Relaxed structures from a DFT study of an adatom of B on free-standing monolayer 2H-MoS2

They can include metastable forms and reference structures, such as a clean host or a free molecule. Learned potentials proposed many of the starting structures, and made any amorphous part.

A slab (BMo36S72, charge +2, net moment 1 μB), relaxed in r2SCAN+rVV10:
109
Lattice="19.0338 0 0 -9.5169 16.4837 0 0 0 19" pbc="T T F"
S 3.178 1.834 7.696
S 6.348 1.833 7.686
S 9.517 1.831 7.68
S 12.687 1.833 7.687
S 15.857 1.834 7.697
S 0 1.852 7.682
S -1.592 4.56 7.705
S 1.593 4.56 7.705
S 4.761 4.58 7.686
S 7.932 4.579 7.677
S 11.102 4.579 7.678
S 14.273 4.58 7.687
S -3.173 7.321 7.688
S 0 7.311 7.695
S 3.173 7.321 7.688
S 6.345 7.325 7.68
S 9.517 7.324 7.677
S 12.689 7.325 7.681
S -4.762 10.074 7.688
S -1.588 10.071 7.689
S 1.589 10.071 7.689
S 4.763 10.074 7.688
S 7.931 10.07 7.686
S 11.103 10.07 7.686
S -6.363 12.824 7.704
S -3.184 12.827 7.694
S 0 12.823 7.689
S 3.185 12.827 7.694
S 6.364 12.824 7.704
S 9.517 12.814 7.696
S -7.912 15.557 7.682
S -4.771 15.582 7.704
S -1.589 15.57 7.688
S 1.59 15.57 7.688
S 4.772 15.582 7.705
S 7.913 15.557 7.682
Mo 0 0 9.152
Mo 6.347 0.006 9.25
Mo 9.517 0.003 9.242
Mo 12.688 0.006 9.25
Mo 7.935 2.751 9.239
Mo 11.099 2.751 9.239
Mo 6.35 5.495 9.239
Mo 9.517 5.494 9.235
Mo 12.684 5.495 9.239
Mo -1.587 8.236 9.246
Mo 1.588 8.236 9.246
Mo 4.762 8.239 9.242
Mo 7.933 8.236 9.239
Mo 11.102 8.236 9.239
Mo 14.272 8.239 9.242
Mo -3.177 10.989 9.245
Mo 0 10.989 9.244
Mo 3.178 10.989 9.245
Mo 6.35 10.984 9.25
Mo 12.685 10.983 9.25
Mo -1.589 13.74 9.245
Mo 1.59 13.74 9.245
Mo 3.165 0.029 9.268
Mo 15.869 0.029 9.268
Mo 1.608 2.725 9.268
Mo 17.426 2.725 9.268
Mo 4.77 2.753 9.25
Mo 14.265 2.753 9.251
Mo 0 5.477 9.256
Mo 3.18 5.492 9.25
Mo 15.855 5.492 9.25
Mo 9.517 10.976 9.25
Mo -4.772 13.744 9.255
Mo 4.773 13.744 9.255
Mo 7.961 13.728 9.268
Mo 11.074 13.728 9.268
S 6.361 1.838 10.804
S 9.517 1.835 10.798
S 12.673 1.838 10.804
S 3.209 1.852 10.823
S 15.825 1.852 10.824
S -1.596 4.579 10.809
S 1.597 4.579 10.808
S 4.773 4.588 10.804
S 7.936 4.581 10.796
S 11.098 4.581 10.796
S 14.261 4.588 10.805
S -3.176 7.327 10.802
S 0 7.321 10.803
S 3.177 7.328 10.802
S 6.349 7.323 10.798
S 9.517 7.32 10.796
S 12.686 7.323 10.798
S -4.759 10.068 10.802
S -1.587 10.072 10.8
S 1.587 10.072 10.8
S 4.759 10.068 10.802
S 7.93 10.055 10.804
S 11.105 10.055 10.804
S -6.349 12.811 10.808
S -3.176 12.822 10.803
S 0 12.821 10.8
S 3.176 12.822 10.803
S 6.35 12.811 10.808
S 9.517 12.778 10.823
S -4.752 15.576 10.808
S -1.582 15.57 10.802
S 1.582 15.57 10.802
S 4.753 15.576 10.808
S 0 1.824 10.919
S -7.936 15.571 10.918
S 7.937 15.571 10.918
B 0 -0.001 11.323

A slab (BMo36S72, charge +2, net moment 1 μB), relaxed in r2SCAN+rVV10:
109
Lattice="19.0338 0 0 -9.5169 16.4837 0 0 0 19" pbc="T T F"
S 3.161 1.841 7.841
S 6.343 1.835 7.829
S 9.521 1.836 7.83
S 12.703 1.842 7.844
S 1.59 4.562 7.842
S 4.759 4.578 7.831
S 7.932 4.58 7.825
S 11.104 4.578 7.833
S 14.273 4.561 7.845
S -3.174 7.313 7.839
S 0.001 7.314 7.838
S 3.175 7.321 7.829
S 6.347 7.325 7.825
S 9.516 7.324 7.826
S 12.687 7.32 7.831
S -4.762 10.07 7.829
S -1.586 10.068 7.829
S 1.59 10.071 7.828
S 4.764 10.074 7.829
S 7.931 10.073 7.83
S 11.098 10.073 7.829
S -6.355 12.824 7.837
S -3.176 12.822 7.828
S 0.004 12.822 7.828
S 3.183 12.825 7.837
S 6.361 12.827 7.841
S 9.502 12.826 7.842
S -4.768 15.573 7.837
S -1.586 15.572 7.828
S 1.596 15.575 7.838
S -0.014 1.822 7.894
S 15.88 1.823 7.895
S -1.586 4.566 7.855
S -7.942 15.573 7.852
S 4.771 15.575 7.854
S 7.934 15.586 7.892
Mo 3.164 0.004 9.404
Mo 6.344 0.005 9.386
Mo 9.518 0.005 9.387
Mo 12.698 0.005 9.405
Mo 1.591 2.748 9.404
Mo 11.102 2.75 9.395
Mo 14.274 2.747 9.408
Mo 4.761 2.75 9.392
Mo 7.931 2.751 9.385
Mo 0.002 5.484 9.405
Mo 3.177 5.494 9.393
Mo 6.347 5.495 9.384
Mo 9.515 5.495 9.385
Mo 12.686 5.494 9.395
Mo 15.861 5.484 9.407
Mo -1.586 8.238 9.39
Mo 1.591 8.239 9.387
Mo 4.763 8.24 9.384
Mo 7.931 8.239 9.384
Mo 11.099 8.239 9.385
Mo 14.271 8.238 9.388
Mo -3.174 10.988 9.384
Mo 0.002 10.988 9.384
Mo 3.177 10.987 9.386
Mo 6.348 10.986 9.392
Mo 9.515 10.985 9.392
Mo 12.684 10.986 9.387
Mo -4.761 13.737 9.388
Mo -1.586 13.738 9.383
Mo 1.59 13.738 9.388
Mo 4.768 13.74 9.404
Mo 7.931 13.735 9.404
Mo 11.094 13.74 9.404
Mo -1.583 2.778 9.454
Mo -9.49 16.468 9.452
Mo 6.322 16.467 9.451
S 6.351 1.834 10.944
S 9.511 1.834 10.945
S 4.769 4.584 10.947
S 7.931 4.581 10.942
S 11.094 4.583 10.949
S -3.177 7.331 10.948
S 0.005 7.331 10.947
S 3.179 7.329 10.944
S 6.347 7.325 10.942
S 9.514 7.325 10.943
S 12.683 7.329 10.946
S -4.76 10.073 10.942
S -1.586 10.074 10.942
S 1.588 10.073 10.941
S 4.759 10.067 10.944
S 7.931 10.062 10.947
S 11.103 10.067 10.945
S -6.343 12.813 10.946
S -3.171 12.82 10.941
S -0.001 12.82 10.941
S 3.171 12.814 10.946
S -4.752 15.568 10.946
S -1.587 15.569 10.941
S 1.58 15.569 10.947
B 17.451 0.916 11.033
S 3.187 1.838 10.957
S 12.677 1.838 10.959
S -1.584 4.617 10.983
S 1.6 4.585 10.957
S 14.262 4.585 10.96
S 6.346 12.806 10.957
S 9.516 12.806 10.956
S -7.898 15.548 10.981
S 4.729 15.549 10.979
S 0.012 1.837 11.175
S 15.858 1.835 11.174
S 7.933 15.559 11.173

A slab (BMo36S72, net moment 1 μB), relaxed in r2SCAN+rVV10:
109
Lattice="19.0338 0 0 -9.5169 16.4837 0 0 0 19" pbc="T T F"
S 7.779 15.48 7.729
S 0.019 1.929 7.818
S -7.837 15.535 7.819
S 3.185 1.838 7.932
S 6.349 1.831 7.926
S 9.513 1.83 7.92
S 12.679 1.835 7.905
S 15.855 1.858 7.883
S -1.585 4.582 7.916
S 1.597 4.578 7.927
S 4.76 4.581 7.926
S 7.931 4.578 7.922
S 11.102 4.581 7.916
S 14.276 4.589 7.911
S -3.169 7.327 7.922
S 0.002 7.323 7.927
S 3.17 7.323 7.927
S 6.342 7.322 7.921
S 9.519 7.323 7.916
S 12.693 7.328 7.917
S -4.755 10.075 7.922
S -1.586 10.072 7.926
S 1.582 10.069 7.923
S 4.75 10.061 7.914
S 7.929 10.062 7.905
S 11.112 10.067 7.911
S -6.34 12.819 7.916
S -3.174 12.823 7.927
S -0.005 12.818 7.923
S 3.162 12.814 7.91
S 6.328 12.787 7.883
S 9.538 12.801 7.883
S -4.753 15.577 7.927
S -1.589 15.566 7.927
S 1.572 15.565 7.914
S 4.722 15.569 7.883
Mo 9.45 16.445 9.045
Mo 15.848 0.024 9.399
Mo 4.761 13.737 9.448
Mo 7.946 13.712 9.4
Mo 3.179 0.012 9.48
Mo 6.347 0 9.485
Mo 9.516 -0.001 9.478
Mo 12.681 0 9.459
Mo -1.58 2.737 9.457
Mo 1.601 2.746 9.48
Mo 7.934 2.748 9.48
Mo 11.102 2.749 9.47
Mo 4.77 2.753 9.483
Mo 14.272 2.75 9.455
Mo -3.17 5.492 9.474
Mo 0.002 5.487 9.479
Mo 3.175 5.495 9.485
Mo 6.348 5.496 9.48
Mo 9.519 5.495 9.474
Mo 12.69 5.496 9.471
Mo -4.757 8.242 9.477
Mo -1.585 8.24 9.481
Mo 1.586 8.24 9.482
Mo 4.758 8.24 9.479
Mo 7.932 8.24 9.47
Mo 11.105 8.241 9.471
Mo -6.344 10.991 9.474
Mo -3.172 10.99 9.481
Mo 0 10.988 9.481
Mo 3.172 10.987 9.473
Mo 6.341 10.981 9.46
Mo 9.519 10.983 9.456
Mo -7.936 13.746 9.457
Mo -4.763 13.741 9.48
Mo -1.587 13.736 9.482
Mo 1.585 13.736 9.473
S 8.017 15.617 10.927
S 3.19 1.84 11.033
S 6.353 1.834 11.04
S 9.523 1.833 11.033
S 12.692 1.83 11.018
S 15.857 1.826 10.995
S -1.587 4.562 11.024
S 1.588 4.578 11.036
S 4.765 4.583 11.04
S 7.936 4.581 11.034
S 11.106 4.579 11.028
S 14.275 4.572 11.023
S -3.172 7.322 11.033
S 0 7.32 11.037
S 3.174 7.328 11.039
S 6.349 7.329 11.033
S 9.519 7.327 11.028
S 12.689 7.325 11.03
S -4.762 10.075 11.033
S -1.586 10.072 11.037
S 1.589 10.075 11.035
S 4.761 10.077 11.028
S 7.932 10.076 11.018
S 11.098 10.075 11.023
S -6.359 12.828 11.024
S -3.177 12.822 11.037
S 0.004 12.821 11.035
S 3.185 12.827 11.02
S 6.364 12.834 10.987
S 9.51 12.819 10.995
S -4.757 15.569 11.036
S -1.583 15.567 11.039
S 1.591 15.567 11.028
S 4.78 15.578 10.987
B 0.142 0.083 11.136
S 0.015 1.91 11.271
S -7.855 15.541 11.27

A slab (BMo36S72, net moment 1 μB), relaxed in r2SCAN+rVV10:
109
Lattice="19.0338 0 0 -9.5169 16.4837 0 0 0 19" pbc="T T F"
S 3.207 1.839 7.591
S 6.373 1.835 7.632
S -0.015 1.95 7.633
S 1.59 4.645 7.633
S 4.769 4.607 7.647
S -7.871 15.486 7.598
S -4.72 15.542 7.626
S 9.536 1.834 7.671
S 12.706 1.831 7.72
S -1.609 4.558 7.742
S 7.945 4.595 7.669
S 11.113 4.586 7.7
S 14.281 4.567 7.733
S -3.176 7.313 7.722
S -0.01 7.326 7.7
S 6.354 7.35 7.692
S 9.52 7.342 7.708
S 12.687 7.328 7.718
S 3.178 7.353 7.681
S -4.764 10.061 7.709
S -1.587 10.062 7.699
S 1.591 10.076 7.7
S 4.768 10.09 7.719
S 7.933 10.094 7.74
S 11.086 10.085 7.731
S -6.356 12.795 7.696
S -3.165 12.799 7.674
S 0.011 12.81 7.687
S 3.189 12.824 7.727
S -1.563 15.555 7.655
S 1.604 15.561 7.696
S 15.861 1.775 7.805
S 6.364 12.844 7.798
S 9.455 12.839 7.783
S 4.794 15.571 7.788
S 7.915 15.556 7.855
Mo 0.142 0.115 9.093
Mo 1.631 2.801 9.122
Mo 6.36 -0.001 9.191
Mo 9.515 -0.001 9.228
Mo 7.936 2.75 9.211
Mo 4.776 2.75 9.173
Mo 3.178 5.509 9.215
Mo 6.349 5.5 9.223
Mo 9.517 5.498 9.247
Mo 1.586 8.241 9.25
Mo -4.746 13.734 9.218
Mo -1.584 13.732 9.227
Mo -6.309 16.479 9.155
Mo 12.668 -0.001 9.281
Mo 11.098 2.75 9.251
Mo 14.261 2.749 9.305
Mo 17.445 2.735 9.317
Mo 0.003 5.493 9.252
Mo 12.686 5.495 9.272
Mo 15.857 5.492 9.291
Mo -4.759 8.239 9.273
Mo -1.586 8.24 9.264
Mo 4.758 8.243 9.254
Mo 7.931 8.244 9.271
Mo 11.101 8.244 9.274
Mo -6.341 10.985 9.269
Mo -3.17 10.985 9.251
Mo -0.002 10.985 9.251
Mo 3.166 10.985 9.272
Mo 6.337 10.978 9.305
Mo 9.513 10.993 9.31
Mo -7.926 13.727 9.259
Mo 1.579 13.731 9.259
Mo 4.737 13.727 9.325
Mo 7.9 13.733 9.418
Mo 6.321 16.461 9.427
S 3.178 1.836 10.703
S 6.338 1.831 10.746
S -7.888 15.605 10.718
S -4.749 15.586 10.744
B 18.029 0.131 10.819
S 9.496 1.831 10.785
S 12.649 1.837 10.835
S 1.603 4.549 10.767
S -1.57 4.591 10.838
S 4.76 4.562 10.755
S 7.921 4.569 10.782
S 11.087 4.577 10.813
S 14.261 4.594 10.847
S -3.168 7.334 10.833
S 0.008 7.32 10.811
S 3.172 7.312 10.798
S 6.338 7.308 10.805
S 9.513 7.315 10.82
S 12.686 7.327 10.829
S 4.736 10.046 10.833
S -4.749 10.078 10.822
S -1.585 10.077 10.813
S 1.574 10.063 10.814
S 11.117 10.068 10.84
S -6.319 12.833 10.803
S -3.17 12.831 10.789
S -0.018 12.82 10.802
S 3.129 12.802 10.844
S -1.598 15.573 10.771
S 1.545 15.565 10.812
S 15.805 1.869 10.904
S 7.929 10.052 10.854
S 6.281 12.751 10.898
S 9.557 12.819 10.876
S 4.645 15.558 10.886
S -0.107 1.705 11.006
S 7.533 15.311 11.409

A slab (BMo36S72, net moment 3 μB), relaxed in r2SCAN+rVV10:
109
Lattice="19.0338 0 0 -9.5169 16.4837 0 0 0 19" pbc="T T F"
S 0 1.94 7.767
S -7.837 15.513 7.768
S 7.839 15.514 7.768
S 3.185 1.838 7.869
S 6.351 1.829 7.876
S 9.517 1.829 7.879
S 12.684 1.83 7.876
S 15.85 1.838 7.869
S -1.594 4.587 7.871
S 1.595 4.587 7.871
S 4.76 4.584 7.876
S 7.932 4.578 7.877
S 11.103 4.579 7.877
S 14.274 4.584 7.876
S -3.171 7.329 7.881
S 0.001 7.325 7.883
S 3.172 7.329 7.881
S 6.343 7.327 7.879
S 9.517 7.325 7.877
S 12.692 7.327 7.879
S -4.755 10.072 7.882
S -1.585 10.073 7.883
S 1.586 10.073 7.883
S 4.756 10.072 7.882
S 7.927 10.069 7.876
S 11.108 10.069 7.876
S -6.341 12.809 7.872
S -3.172 12.82 7.883
S 0.001 12.819 7.883
S 3.173 12.82 7.883
S 6.343 12.809 7.872
S 9.517 12.806 7.869
S -4.747 15.571 7.872
S -1.583 15.565 7.882
S 1.584 15.565 7.881
S 4.748 15.571 7.872
Mo 0.001 0.001 9.037
Mo 3.177 0.006 9.416
Mo 6.348 -0.001 9.435
Mo 9.518 -0.001 9.438
Mo 12.687 -0.001 9.435
Mo 15.858 0.006 9.417
Mo 1.594 2.748 9.416
Mo 7.933 2.747 9.433
Mo 11.102 2.747 9.433
Mo 17.44 2.748 9.416
Mo 4.766 2.751 9.428
Mo 14.269 2.751 9.428
Mo -3.172 5.497 9.435
Mo 0.001 5.487 9.432
Mo 3.173 5.497 9.435
Mo 6.346 5.495 9.433
Mo 9.517 5.494 9.433
Mo 12.689 5.495 9.433
Mo -4.758 8.242 9.438
Mo -1.585 8.241 9.439
Mo 1.587 8.241 9.439
Mo 4.759 8.242 9.438
Mo 7.931 8.24 9.434
Mo 11.104 8.24 9.434
Mo -6.342 10.987 9.435
Mo -3.172 10.989 9.439
Mo 0.001 10.989 9.44
Mo 3.173 10.989 9.439
Mo 6.343 10.987 9.435
Mo 9.517 10.98 9.429
Mo -4.764 13.739 9.432
Mo -1.586 13.736 9.439
Mo 1.587 13.736 9.439
Mo 4.765 13.739 9.432
Mo 7.935 13.729 9.417
Mo 11.1 13.729 9.417
S 3.182 1.836 10.969
S 6.347 1.833 10.989
S 9.517 1.832 10.991
S 12.688 1.833 10.989
S 15.853 1.836 10.97
S -1.587 4.571 10.984
S 1.588 4.571 10.984
S 4.761 4.579 10.989
S 7.932 4.579 10.989
S 11.103 4.579 10.989
S 14.273 4.579 10.989
S -3.171 7.325 10.994
S 0.001 7.319 10.991
S 3.173 7.325 10.994
S 6.346 7.325 10.991
S 9.517 7.325 10.989
S 12.689 7.325 10.991
S -4.758 10.073 10.994
S -1.586 10.073 10.995
S 1.587 10.073 10.995
S 4.759 10.073 10.994
S 7.932 10.07 10.989
S 11.103 10.07 10.989
S -6.351 12.822 10.984
S -3.178 12.824 10.992
S 0.001 12.82 10.995
S 3.179 12.824 10.992
S 6.352 12.823 10.984
S 9.517 12.809 10.97
S -4.763 15.572 10.984
S -1.586 15.567 10.994
S 1.587 15.567 10.994
S 4.765 15.572 10.984
S 0 1.848 11.128
S -7.916 15.559 11.128
S 7.917 15.559 11.129
B 0.001 0 11.233

A slab (BMo36S72, charge +1), relaxed in r2SCAN+rVV10:
109
Lattice="19.0338 0 0 -9.5169 16.4837 0 0 0 19" pbc="T T F"
S 0 1.846 7.696
S 3.177 1.834 7.714
S 6.347 1.831 7.705
S 9.517 1.829 7.702
S 12.687 1.831 7.706
S 15.858 1.833 7.715
S -1.59 4.558 7.721
S 1.591 4.558 7.72
S 4.76 4.58 7.705
S 7.931 4.578 7.699
S 11.103 4.578 7.699
S 14.275 4.58 7.706
S -3.171 7.321 7.71
S 0 7.311 7.716
S 3.172 7.321 7.709
S 6.344 7.326 7.702
S 9.517 7.325 7.699
S 12.691 7.326 7.702
S -4.761 10.075 7.709
S -1.588 10.072 7.711
S 1.588 10.072 7.711
S 4.762 10.076 7.71
S 7.93 10.071 7.705
S 11.105 10.071 7.705
S -6.364 12.826 7.72
S -3.184 12.827 7.715
S 0 12.822 7.711
S 3.185 12.827 7.716
S 6.364 12.827 7.721
S 9.517 12.815 7.714
S -7.918 15.56 7.696
S -4.773 15.581 7.72
S -1.59 15.569 7.709
S 1.59 15.569 7.71
S 4.774 15.581 7.721
S 7.918 15.56 7.696
Mo 0 -0.001 9.173
Mo 3.163 0.032 9.277
Mo 6.344 0.005 9.268
Mo 9.517 0.002 9.263
Mo 12.691 0.005 9.269
Mo 15.871 0.032 9.278
Mo 1.61 2.722 9.277
Mo 7.934 2.749 9.258
Mo 11.1 2.749 9.259
Mo 17.425 2.722 9.278
Mo 4.77 2.753 9.266
Mo 14.265 2.753 9.267
Mo 0 5.476 9.274
Mo 3.176 5.49 9.268
Mo 6.348 5.495 9.258
Mo 9.517 5.494 9.255
Mo 12.686 5.495 9.259
Mo 15.858 5.49 9.269
Mo -1.587 8.237 9.266
Mo 1.587 8.237 9.266
Mo 4.761 8.24 9.263
Mo 7.931 8.238 9.258
Mo 11.103 8.238 9.258
Mo 14.274 8.24 9.263
Mo -3.176 10.99 9.266
Mo 0 10.989 9.265
Mo 3.177 10.99 9.266
Mo 6.35 10.987 9.268
Mo 9.517 10.976 9.267
Mo 12.684 10.987 9.268
Mo -4.774 13.745 9.274
Mo -1.589 13.739 9.266
Mo 1.59 13.739 9.266
Mo 4.774 13.745 9.274
Mo 7.964 13.728 9.278
Mo 11.07 13.728 9.277
S 6.357 1.837 10.821
S 9.517 1.834 10.817
S 12.677 1.837 10.822
S 3.207 1.851 10.842
S 15.828 1.851 10.842
S -1.591 4.57 10.825
S 1.592 4.57 10.825
S 4.77 4.585 10.822
S 7.935 4.58 10.814
S 11.099 4.58 10.814
S 14.264 4.585 10.822
S -3.175 7.325 10.822
S 0 7.319 10.822
S 3.175 7.325 10.821
S 6.348 7.324 10.817
S 9.517 7.321 10.814
S 12.686 7.324 10.817
S -4.76 10.071 10.821
S -1.587 10.072 10.82
S 1.588 10.072 10.82
S 4.761 10.071 10.821
S 7.931 10.059 10.822
S 11.104 10.059 10.822
S -6.354 12.819 10.825
S -3.178 12.823 10.822
S 0 12.821 10.82
S 3.178 12.823 10.822
S 6.355 12.819 10.825
S 9.517 12.781 10.842
S -4.762 15.576 10.824
S -1.585 15.57 10.821
S 1.586 15.57 10.821
S 4.763 15.576 10.825
S 0 1.83 10.979
S -7.931 15.568 10.978
S 7.932 15.568 10.978
B 0 -0.001 11.304

A slab (BMo36S72, charge +1, net moment 2 μB), relaxed in r2SCAN+rVV10:
109
Lattice="19.0338 0 0 -9.5169 16.4837 0 0 0 19" pbc="T T F"
S 0.001 1.883 7.746
S -7.884 15.532 7.714
S 7.887 15.534 7.714
S 3.168 1.843 7.788
S 6.344 1.833 7.777
S 9.518 1.831 7.774
S 12.692 1.833 7.777
S 15.869 1.844 7.787
S -1.585 4.566 7.802
S 1.588 4.566 7.802
S 4.756 4.58 7.781
S 7.931 4.577 7.774
S 11.106 4.577 7.774
S 14.281 4.581 7.781
S -3.167 7.322 7.785
S 0.002 7.316 7.792
S 3.171 7.322 7.785
S 6.343 7.322 7.776
S 9.519 7.32 7.772
S 12.694 7.322 7.776
S -4.756 10.07 7.779
S -1.585 10.071 7.782
S 1.589 10.071 7.782
S 4.76 10.07 7.778
S 7.929 10.062 7.772
S 11.109 10.061 7.772
S -6.351 12.811 7.774
S -3.178 12.823 7.78
S 0.002 12.821 7.779
S 3.182 12.824 7.78
S 6.355 12.811 7.773
S 9.519 12.797 7.764
S -4.762 15.579 7.779
S -1.586 15.569 7.776
S 1.589 15.569 7.776
S 4.765 15.579 7.778
Mo -9.514 16.479 9.113
Mo 3.166 0.02 9.334
Mo 6.346 0.002 9.334
Mo 9.519 0.001 9.332
Mo 12.691 0.002 9.334
Mo 15.87 0.023 9.333
Mo 7.934 2.747 9.331
Mo 11.103 2.748 9.331
Mo 4.763 2.752 9.339
Mo 14.273 2.753 9.339
Mo -3.173 5.494 9.347
Mo 3.177 5.494 9.347
Mo 6.347 5.493 9.334
Mo 9.519 5.491 9.329
Mo 12.69 5.493 9.334
Mo -4.758 8.24 9.337
Mo -1.585 8.241 9.342
Mo 1.589 8.241 9.342
Mo 4.762 8.24 9.336
Mo 7.932 8.234 9.33
Mo 11.105 8.234 9.33
Mo -3.174 10.99 9.335
Mo 0.002 10.99 9.336
Mo 3.178 10.99 9.335
Mo 6.349 10.984 9.333
Mo 9.519 10.971 9.328
Mo 12.688 10.984 9.334
Mo -4.771 13.742 9.333
Mo -1.587 13.739 9.333
Mo 1.591 13.739 9.333
Mo 4.775 13.742 9.332
Mo 7.957 13.717 9.319
Mo 11.082 13.718 9.321
Mo 1.585 2.735 9.367
Mo 17.451 2.735 9.366
Mo 0.002 5.486 9.354
S 3.196 1.838 10.9
S 6.354 1.833 10.891
S 9.518 1.832 10.888
S 12.683 1.833 10.891
S 15.841 1.839 10.901
S -1.593 4.584 10.908
S 1.597 4.585 10.908
S 4.769 4.582 10.898
S 7.935 4.577 10.888
S 11.102 4.577 10.888
S 14.268 4.582 10.898
S -3.174 7.33 10.898
S 0.002 7.328 10.902
S 3.178 7.33 10.898
S 6.349 7.323 10.89
S 9.519 7.32 10.887
S 12.689 7.323 10.891
S -4.759 10.073 10.891
S -1.586 10.078 10.893
S 1.59 10.078 10.893
S 4.763 10.073 10.891
S 7.932 10.06 10.888
S 11.105 10.06 10.888
S -6.354 12.821 10.885
S -3.178 12.826 10.888
S 0.002 12.824 10.889
S 3.183 12.826 10.887
S 6.359 12.821 10.883
S 9.519 12.787 10.883
S -4.761 15.573 10.884
S -1.584 15.569 10.889
S 1.588 15.569 10.889
S 4.765 15.574 10.884
S -7.954 15.589 10.969
S 7.964 15.593 10.957
S 0.001 1.924 11.162
B 0.006 0.1 11.286

A slab (BMo36S72, charge +2, net moment 1 μB), relaxed in HSE06:
109
Lattice="18.902 0 0 -9.451 16.3696 0 0 0 19" pbc="T T F"
S 0 1.839 7.696
S 3.155 1.821 7.707
S 6.303 1.819 7.695
S 9.452 1.818 7.69
S 12.599 1.819 7.698
S 15.747 1.821 7.71
S -1.581 4.527 7.717
S 1.581 4.528 7.716
S 4.727 4.549 7.695
S 7.877 4.547 7.686
S 11.026 4.547 7.687
S 14.175 4.548 7.698
S -3.15 7.271 7.699
S 0 7.26 7.705
S 3.15 7.271 7.698
S 6.301 7.275 7.689
S 9.451 7.274 7.686
S 12.602 7.275 7.69
S -4.729 10.005 7.698
S -1.577 10.002 7.699
S 1.577 10.002 7.699
S 4.729 10.005 7.698
S 7.875 10.001 7.696
S 11.027 10.001 7.696
S -6.32 12.736 7.715
S -3.163 12.739 7.704
S 0 12.734 7.699
S 3.163 12.739 7.705
S 6.32 12.736 7.716
S 9.451 12.727 7.708
S -7.859 15.45 7.694
S -4.739 15.474 7.715
S -1.578 15.462 7.698
S 1.579 15.462 7.699
S 4.739 15.475 7.717
S 7.858 15.45 7.696
Mo 0.001 -0.001 9.161
Mo 9.451 0.003 9.244
Mo 7.879 2.731 9.24
Mo 11.023 2.731 9.241
Mo 6.306 5.457 9.239
Mo 9.451 5.456 9.236
Mo 12.597 5.457 9.241
Mo -1.577 8.18 9.248
Mo 1.577 8.18 9.248
Mo 4.728 8.183 9.243
Mo 7.877 8.18 9.239
Mo 11.025 8.18 9.24
Mo 14.174 8.183 9.244
Mo -3.155 10.914 9.247
Mo 0 10.913 9.246
Mo 3.155 10.914 9.248
Mo -1.578 13.645 9.247
Mo 1.578 13.645 9.248
Mo 3.143 0.03 9.271
Mo 6.302 0.006 9.251
Mo 12.6 0.006 9.253
Mo 15.759 0.03 9.274
Mo 1.598 2.707 9.272
Mo 4.736 2.734 9.252
Mo 14.166 2.734 9.254
Mo 17.305 2.707 9.274
Mo 0 5.44 9.26
Mo 3.157 5.455 9.251
Mo 15.746 5.454 9.253
Mo 6.305 10.908 9.252
Mo 9.451 10.901 9.252
Mo 12.597 10.908 9.251
Mo -4.74 13.649 9.258
Mo 4.74 13.649 9.26
Mo 7.905 13.632 9.272
Mo 10.997 13.632 9.272
S 3.189 1.84 10.818
S 6.317 1.826 10.797
S 9.451 1.823 10.791
S 12.585 1.826 10.799
S 15.714 1.84 10.821
S -1.586 4.549 10.805
S 1.587 4.55 10.804
S 7.881 4.55 10.788
S 11.021 4.55 10.789
S 4.741 4.557 10.797
S 14.162 4.557 10.799
S -3.155 7.278 10.797
S 0 7.272 10.798
S 3.155 7.278 10.796
S 6.305 7.273 10.79
S 9.451 7.269 10.788
S 12.597 7.273 10.791
S -4.726 9.998 10.796
S -1.576 10.003 10.794
S 1.576 10.003 10.794
S 4.726 9.998 10.796
S 7.874 9.985 10.797
S 11.028 9.986 10.797
S -6.304 12.721 10.803
S -3.153 12.733 10.797
S 0 12.733 10.794
S 3.153 12.733 10.798
S 6.304 12.72 10.804
S 9.451 12.687 10.819
S -4.718 15.468 10.803
S -1.571 15.462 10.796
S 1.57 15.462 10.797
S 4.718 15.468 10.805
S 0.002 1.816 10.916
S -7.877 15.461 10.915
S 7.879 15.459 10.915
B 0.001 -0.001 11.314
